Relaxed surfaces of K2PdSi5S12 (P4/n)

Miller indices refer to the conventional cell with roughly a = 7.9 Å, c = 34.8 Å. A slab's termination, or an adsorbate's site, needn't be the most stable one. Unless it was free, the lattice is the bulk crystal's, which may come from another functional.

A (100) slab (16 K, 8 Pd, 96 S and 40 Si atoms), relaxed in r2SCAN:
160
Lattice="7.8708 0 0 0 34.7725 0 0 0 29.9118" pbc="T T F"
S 4.919 10.413 7.732
S 4.898 21.543 7.735
S 4.991 27.145 7.657
S 4.895 1.405 7.843
S 4.902 15.974 7.771
S 4.711 4.814 7.866
S 7.066 7.538 7.915
S 7.19 13.203 7.929
S 7.181 24.33 7.934
S 7.174 18.771 7.953
S 7.353 29.884 7.951
S 7.239 33.393 8.043
Si 5.934 25.748 8.942
Si 6.014 28.64 8.915
Si 5.941 -0.001 9.013
Si 5.822 6.096 9.032
Si 5.941 8.989 8.962
Si 5.973 11.789 8.969
Si 5.961 14.58 8.995
Si 5.945 17.371 8.998
Si 5.932 20.159 8.991
Si 5.923 22.948 8.966
Pd 6.018 31.628 8.988
Pd 5.848 3.113 9.115
K 1.932 5.83 9.105
K 2.024 28.005 9.066
K 2.004 0.803 9.215
K 1.909 31.823 9.322
S 4.662 29.866 9.92
S 4.743 13.174 10.04
S 4.697 18.765 10.032
S 4.656 24.359 9.953
S 4.715 33.301 9.966
S 4.659 7.687 10.055
S 7.041 10.383 10.167
S 7 15.983 10.229
S 6.952 21.571 10.231
S 6.964 27.112 10.209
S 6.92 1.394 10.298
S 6.938 4.896 10.325
S 0.921 18.781 11.737
S 0.938 29.89 11.732
S 0.905 7.643 11.789
S 0.908 13.202 11.76
S 0.939 24.361 11.751
S 3.204 4.881 11.934
S 3.191 10.416 11.942
S 3.193 15.987 11.899
S 3.208 21.568 11.906
S 0.938 33.381 11.857
S 3.233 27.138 11.964
S 3.201 1.414 12.059
K 5.87 6.662 12.948
K 5.899 29.185 12.906
K 5.853 34.112 12.92
K 5.943 2.978 12.953
Pd 1.964 3.137 13.047
Si 1.947 6.129 13.017
Si 1.962 9.028 13.007
Si 1.969 11.817 12.989
Si 1.972 14.601 12.969
Si 1.979 17.385 12.958
Si 1.984 20.171 12.959
Si 1.987 22.956 12.971
Si 1.991 25.748 12.992
Si 1.998 28.642 13.012
Pd 1.976 31.647 13.034
Si 1.968 0.013 13.079
S 0.754 16.001 14.025
S 0.758 21.562 14.018
S 0.759 27.133 14.032
S 0.755 1.43 14.092
S 0.681 4.884 14.095
S 0.744 10.435 14.059
S 2.994 7.638 14.242
S 3.033 13.217 14.199
S 3.045 18.777 14.176
S 3.041 24.34 14.208
S 3.06 29.894 14.282
S 2.99 33.35 14.269
S 4.881 1.422 15.642
S 4.811 4.878 15.63
S 4.829 10.433 15.704
S 4.826 15.995 15.736
S 4.838 21.555 15.713
S 4.877 27.134 15.67
S 7.19 29.889 15.817
S 7.116 33.342 15.82
S 7.112 7.639 15.88
S 7.112 13.211 15.894
S 7.116 18.772 15.887
S 7.126 24.337 15.852
Si 5.903 34.759 16.832
Pd 5.895 3.125 16.878
Si 5.873 6.13 16.9
Si 5.879 9.025 16.92
Si 5.884 11.817 16.941
Si 5.899 20.171 16.943
Si 5.901 22.956 16.922
Si 5.908 25.744 16.904
Si 5.924 28.643 16.895
Pd 5.907 31.635 16.865
K 2.018 0.661 16.992
K 1.972 5.588 17.006
Si 5.887 14.602 16.953
Si 5.892 17.388 16.954
K 2.001 28.11 16.964
K 1.928 31.795 16.959
S 4.638 7.635 17.948
S 4.67 33.358 17.853
S 4.663 13.205 18.006
S 4.678 18.786 18.013
S 4.68 24.356 17.97
S 4.667 29.892 17.978
S 6.933 1.391 18.055
S 6.966 27.13 18.122
S 6.933 4.883 18.18
S 6.932 10.411 18.161
S 6.95 15.991 18.175
S 6.963 21.571 18.151
S 0.933 29.877 19.586
S 0.95 33.379 19.614
S 0.906 7.661 19.703
S 0.919 13.202 19.68
S 0.871 18.79 19.683
S 0.829 24.39 19.744
S 3.156 1.472 19.946
S 3.174 16.007 19.88
S 3.128 21.598 19.872
S 3.212 27.086 19.857
S 3.208 4.906 19.991
S 3.215 10.413 19.959
K 5.962 2.949 20.59
K 5.867 33.969 20.697
K 5.847 6.768 20.846
K 5.939 28.943 20.807
Pd 2.022 31.659 20.797
Si 1.93 0.001 20.899
Pd 1.853 3.144 20.924
Si 1.947 11.824 20.946
Si 1.939 14.613 20.921
Si 1.926 17.402 20.914
Si 1.91 20.193 20.917
Si 1.898 22.984 20.942
Si 1.93 25.784 20.95
Si 2.049 28.676 20.88
Si 1.857 6.132 20.997
Si 1.937 9.025 20.969
S 0.632 1.379 21.869
S 0.517 4.888 21.961
S 0.69 10.443 21.978
S 0.697 16.002 21.958
S 0.68 21.57 21.983
S 0.805 27.235 21.997
S 3.16 29.958 22.046
S 2.969 18.798 22.141
S 2.976 33.368 22.069
S 2.973 13.23 22.177
S 2.952 24.359 22.18
S 2.88 7.628 22.255
